Relaxed structures: Fd-3m Ge(100) on P63/mmc BN(0001)

5 cells of Ge(100) on 15 of BN(0001), with [031] along [7-5-20]; the film is strained by +2.8% and −1.1% in the plane and −0.7% along its normal. The learned potential PET-MAD placed the film on the substrate, for up to three pairs of terminations. DFT then relaxed up to 6 Å on each side of the interface, with the rest of the substrate held and the rest of the film rigid, and the same atoms of each slab alone.

The interface (B90Ge80H10N90), relaxed in r2SCAN+rVV10:
270
Lattice="-2.5023 8.6682 0 -8.758 -2.1671 0 0 0 56" pbc="T T F"
N -7.49 -1.444 6.998
B -8.741 -0.722 6.999
B -6.239 -0.722 6.999
B -3.737 -0.722 6.999
N -8.741 0.723 6.998
N -6.239 0.723 6.998
N -3.737 0.723 6.998
N -1.235 0.723 6.998
B -7.49 1.445 6.999
B -4.988 1.445 6.999
B -2.486 1.445 6.999
N -9.993 2.89 6.998
N -7.49 2.89 6.998
N -4.988 2.89 6.998
N -2.486 2.89 6.998
B -8.741 3.612 6.999
B -6.239 3.612 6.999
B -3.737 3.612 6.999
B -1.234 3.612 6.999
N -8.741 5.057 6.998
N -6.239 5.057 6.998
N -3.737 5.057 6.998
B -9.992 5.779 6.999
B -7.49 5.779 6.999
B -4.988 5.779 6.999
B -2.486 5.779 6.999
N -7.49 7.224 6.998
N -4.988 7.224 6.998
N -2.486 7.224 6.998
B -3.737 7.946 6.999
B -7.516 -1.454 10.322
N -8.768 -0.732 10.322
N -6.265 -0.732 10.322
N -3.763 -0.732 10.322
B -8.768 0.713 10.322
B -6.265 0.713 10.322
B -3.763 0.713 10.322
B -1.261 0.713 10.322
N -7.517 1.436 10.322
N -5.014 1.436 10.322
N -2.512 1.436 10.322
B -10.019 2.88 10.322
B -7.516 2.88 10.322
B -5.014 2.88 10.322
B -2.512 2.88 10.322
N -8.768 3.603 10.322
N -6.265 3.603 10.322
N -3.763 3.603 10.322
N -1.261 3.603 10.322
B -8.768 5.047 10.322
B -6.265 5.047 10.322
B -3.763 5.047 10.322
N -10.019 5.77 10.322
N -7.517 5.77 10.322
N -5.014 5.77 10.322
N -2.512 5.77 10.322
B -7.516 7.214 10.322
B -5.014 7.214 10.322
B -2.512 7.214 10.322
N -3.763 7.937 10.322
N -7.507 -1.445 13.69
B -8.758 -0.722 13.69
B -6.256 -0.722 13.69
B -3.753 -0.722 13.69
N -8.758 0.722 13.69
N -6.256 0.722 13.69
N -3.753 0.722 13.69
N -1.251 0.722 13.69
B -7.507 1.445 13.69
B -5.005 1.445 13.69
B -2.502 1.445 13.69
N -10.009 2.889 13.69
N -7.507 2.889 13.69
N -5.005 2.889 13.69
N -2.502 2.889 13.69
B -8.758 3.612 13.69
B -6.256 3.612 13.69
B -3.753 3.612 13.69
B -1.251 3.612 13.69
N -8.758 5.056 13.69
N -6.256 5.056 13.69
N -3.753 5.056 13.69
B -10.009 5.779 13.69
B -7.507 5.779 13.69
B -5.005 5.779 13.69
B -2.502 5.779 13.69
N -7.507 7.223 13.69
N -5.005 7.223 13.69
N -2.502 7.223 13.69
B -3.753 7.946 13.69
B -7.507 -1.445 16.926
N -8.758 -0.722 16.926
N -6.256 -0.722 16.926
N -3.753 -0.722 16.926
B -8.758 0.722 16.926
B -6.256 0.722 16.926
B -3.753 0.722 16.926
B -1.251 0.722 16.926
N -7.507 1.445 16.926
N -5.005 1.445 16.926
N -2.502 1.445 16.926
B -10.009 2.889 16.926
B -7.507 2.889 16.926
B -5.005 2.889 16.926
B -2.502 2.889 16.926
N -8.758 3.612 16.926
N -6.256 3.612 16.926
N -3.753 3.612 16.926
N -1.251 3.612 16.926
B -8.758 5.056 16.926
B -6.256 5.056 16.926
B -3.753 5.056 16.926
N -10.009 5.779 16.926
N -7.507 5.779 16.926
N -5.005 5.779 16.926
N -2.502 5.779 16.926
B -7.507 7.223 16.926
B -5.005 7.223 16.926
B -2.502 7.223 16.926
N -3.753 7.946 16.926
N -7.496 -1.454 20.27
B -8.747 -0.731 20.269
B -6.245 -0.732 20.271
B -3.742 -0.731 20.27
N -8.747 0.713 20.268
N -6.245 0.713 20.273
N -3.744 0.713 20.274
N -1.241 0.713 20.271
B -7.496 1.436 20.267
B -4.995 1.436 20.271
B -2.492 1.435 20.269
N -9.999 2.88 20.255
N -7.497 2.88 20.261
N -4.994 2.881 20.265
N -2.492 2.88 20.264
B -8.748 3.603 20.258
B -6.246 3.603 20.262
B -3.743 3.602 20.261
B -1.241 3.603 20.261
N -8.748 5.047 20.258
N -6.245 5.047 20.261
N -3.743 5.047 20.255
B -9.999 5.769 20.262
B -7.497 5.769 20.264
B -4.994 5.769 20.261
B -2.492 5.77 20.256
N -7.496 7.214 20.27
N -4.994 7.214 20.266
N -2.492 7.215 20.259
B -3.743 7.937 20.265
B -9.991 2.877 23.531
N -8.739 3.596 23.52
N -4.988 5.765 23.55
N -2.483 5.765 23.516
B -7.489 -1.46 23.634
B -8.742 0.711 23.624
B -1.236 0.706 23.644
N -7.49 1.431 23.635
N -2.485 1.431 23.645
B -7.49 2.877 23.583
B -4.986 2.876 23.612
B -2.486 2.877 23.597
N -6.238 3.598 23.599
N -3.736 3.597 23.566
N -1.234 3.599 23.573
B -8.741 5.042 23.562
B -6.238 5.044 23.57
B -3.735 5.043 23.552
N -9.992 5.767 23.573
N -7.489 5.765 23.571
B -7.49 7.207 23.627
B -4.986 7.207 23.601
B -2.483 7.208 23.565
N -3.735 7.93 23.616
N -8.743 -0.736 23.663
N -6.238 -0.737 23.658
N -3.735 -0.738 23.651
B -6.239 0.708 23.66
B -3.736 0.708 23.657
N -4.988 1.431 23.664
Ge -8.659 4.703 26.803
Ge -3.619 5.235 26.788
Ge -1.15 2.46 27.058
Ge -6.965 2.974 27.532
Ge -5.336 7.008 27.461
Ge -1.862 0.432 28.292
Ge -7.853 0.825 28.304
Ge -4.726 3.608 28.313
Ge -1.772 6.07 28.304
Ge -7.548 6.358 28.302
Ge -6.364 -0.654 29.663
Ge -3.402 1.938 29.651
Ge -9.27 2.375 29.781
Ge -3.012 7.616 29.778
Ge -6.124 4.994 29.865
Ge -4.886 0.643 31.135
Ge -7.833 -1.901 31.206
Ge -1.936 3.195 31.2
Ge -7.688 3.659 31.198
Ge -4.568 6.324 31.203
Ge -3.507 -0.868 32.574
Ge -0.504 1.733 32.574
Ge -6.259 2.166 32.574
Ge -3.257 4.767 32.574
Ge -9.012 5.2 32.574
Ge -2.006 0.433 34.002
Ge -7.761 0.867 34.002
Ge -4.758 3.467 34.002
Ge -1.755 6.068 34.002
Ge -7.511 6.501 34.002
Ge -6.385 -0.651 35.383
Ge -3.382 1.95 35.383
Ge -9.137 2.383 35.383
Ge -6.134 4.983 35.383
Ge -3.132 7.584 35.383
Ge -7.886 -1.95 36.811
Ge -4.883 0.65 36.811
Ge -1.881 3.251 36.811
Ge -7.636 3.684 36.811
Ge -4.633 6.284 36.811
Ge -3.507 -0.868 38.193
Ge -0.504 1.733 38.193
Ge -6.259 2.166 38.193
Ge -3.257 4.767 38.193
Ge -9.012 5.2 38.193
Ge -2.006 0.433 39.62
Ge -7.761 0.867 39.62
Ge -4.758 3.467 39.62
Ge -1.755 6.068 39.62
Ge -7.511 6.501 39.62
Ge -6.385 -0.651 41.002
Ge -3.382 1.95 41.002
Ge -9.137 2.383 41.002
Ge -6.134 4.983 41.002
Ge -3.132 7.584 41.002
Ge -7.886 -1.95 42.429
Ge -4.883 0.65 42.429
Ge -1.881 3.251 42.429
Ge -7.636 3.684 42.429
Ge -4.633 6.284 42.429
Ge -3.503 -0.864 43.812
Ge -9.258 -0.43 43.812
Ge -6.255 2.17 43.812
Ge -3.252 4.771 43.812
Ge -9.008 5.204 43.812
Ge -2 0.436 45.245
Ge -7.755 0.87 45.245
Ge -4.753 3.47 45.245
Ge -10.508 3.904 45.245
Ge -7.505 6.504 45.245
Ge -6.377 -0.646 46.62
Ge -3.375 1.955 46.62
Ge -9.13 2.388 46.62
Ge -6.127 4.989 46.62
Ge -3.124 7.589 46.62
Ge -7.883 -1.938 48.008
Ge -4.881 0.663 48.008
Ge -1.878 3.263 48.008
Ge -7.633 3.696 48.008
Ge -4.63 6.297 48.008
H -8.659 -1.009 48.929
H -5.656 1.591 48.929
H -2.653 4.192 48.929
H -8.409 4.625 48.929
H -5.406 7.226 48.929
H -4.123 -0.26 48.951
H -1.121 2.341 48.951
H -6.876 2.774 48.951
H -3.873 5.375 48.951
H -9.628 5.808 48.951

The strained slab of Fd-3m Ge(100) alone (Ge80H10), relaxed in r2SCAN+rVV10:
90
Lattice="-2.5023 8.6682 0 -8.758 -2.1671 0 0 0 35.84" pbc="T T F"
Ge -9.405 5.689 6.818
Ge -5.656 7.303 6.827
Ge -6.928 2.92 7.204
Ge -8.6 -1.219 7.583
Ge -3.985 5.591 7.654
Ge -7.539 6.514 8.345
Ge -2.07 0.289 8.375
Ge -7.639 0.881 8.411
Ge -4.86 3.436 8.418
Ge -10.49 4.064 8.388
Ge -9.183 2.395 9.747
Ge -3.371 1.946 9.756
Ge -6.27 -0.623 9.856
Ge -6.295 5.001 9.864
Ge -3.14 7.608 9.949
Ge -1.903 3.255 11.225
Ge -7.837 -1.899 11.285
Ge -4.851 0.707 11.292
Ge -7.709 3.646 11.288
Ge -4.704 6.273 11.284
Ge -3.526 -0.855 12.66
Ge -0.523 1.745 12.66
Ge -6.279 2.179 12.66
Ge -3.276 4.779 12.66
Ge -9.031 5.213 12.66
Ge -2.025 0.446 14.088
Ge -7.78 0.879 14.088
Ge -4.777 3.48 14.088
Ge -1.774 6.08 14.088
Ge -7.53 6.514 14.088
Ge -6.404 -0.638 15.47
Ge -3.401 1.962 15.47
Ge -9.156 2.395 15.47
Ge -6.154 4.996 15.47
Ge -3.151 7.596 15.47
Ge -7.905 -1.938 16.897
Ge -4.902 0.663 16.897
Ge -1.9 3.263 16.897
Ge -7.655 3.696 16.897
Ge -4.652 6.297 16.897
Ge -3.526 -0.855 18.279
Ge -0.523 1.745 18.279
Ge -6.279 2.179 18.279
Ge -3.276 4.779 18.279
Ge -9.031 5.213 18.279
Ge -2.025 0.446 19.706
Ge -7.78 0.879 19.706
Ge -4.777 3.48 19.706
Ge -1.774 6.08 19.706
Ge -7.53 6.514 19.706
Ge -6.404 -0.638 21.088
Ge -3.401 1.962 21.088
Ge -9.156 2.395 21.088
Ge -6.154 4.996 21.088
Ge -3.151 7.596 21.088
Ge -7.905 -1.938 22.515
Ge -4.902 0.663 22.515
Ge -1.9 3.263 22.515
Ge -7.655 3.696 22.515
Ge -4.652 6.297 22.515
Ge -3.522 -0.851 23.898
Ge -0.519 1.749 23.898
Ge -6.274 2.183 23.898
Ge -3.271 4.783 23.898
Ge -9.027 5.216 23.898
Ge -2.019 0.449 25.331
Ge -7.774 0.882 25.331
Ge -4.772 3.483 25.331
Ge -1.769 6.083 25.331
Ge -7.524 6.517 25.331
Ge -6.397 -0.633 26.706
Ge -3.394 1.967 26.706
Ge -9.149 2.401 26.706
Ge -6.146 5.001 26.706
Ge -3.144 7.602 26.706
Ge -7.903 -1.925 28.094
Ge -4.9 0.675 28.094
Ge -1.897 3.275 28.094
Ge -7.652 3.709 28.094
Ge -4.65 6.309 28.094
H -8.678 -0.997 29.015
H -4.142 -0.247 29.037
H -5.675 1.604 29.015
H -1.14 2.353 29.037
H -6.895 2.787 29.037
H -2.672 4.204 29.015
H -8.428 4.638 29.015
H -3.892 5.387 29.037
H -9.647 5.82 29.037
H -5.425 7.238 29.015
